Relaxed crystal structures

Sr2HgP2 (I4/mmm), relaxed in r2SCAN:
{"group": "I4/mmm", "cell": {"a": 4.418, "c": 15.948}, "sites": [["Sr", "4e", 0, 0, 0.3387], ["Hg", "2a", 0, 0, 0], ["P", "4e", 0, 0, 0.1492]]}

K2HgSe2 (I4/mmm), relaxed in r2SCAN:
{"group": "I4/mmm", "cell": {"a": 4.743, "c": 16.871}, "sites": [["K", "4e", 0, 0, 0.3403], ["Hg", "2a", 0, 0, 0], ["Se", "4e", 0, 0, 0.1439]]}

Na2HgSe2 (I4/mmm), relaxed in r2SCAN:
{"group": "I4/mmm", "cell": {"a": 4.242, "c": 16.359}, "sites": [["Na", "4e", 0, 0, 0.3343], ["Hg", "2a", 0, 0, 0], ["Se", "4e", 0, 0, 0.1486]]}

Sr2ZnP2 (I4/mmm), relaxed in r2SCAN:
{"group": "I4/mmm", "cell": {"a": 4.41, "c": 15.24}, "sites": [["Sr", "4e", 0, 0, 0.3431], ["Zn", "2a", 0, 0, 0], ["P", "4e", 0, 0, 0.1435]]}
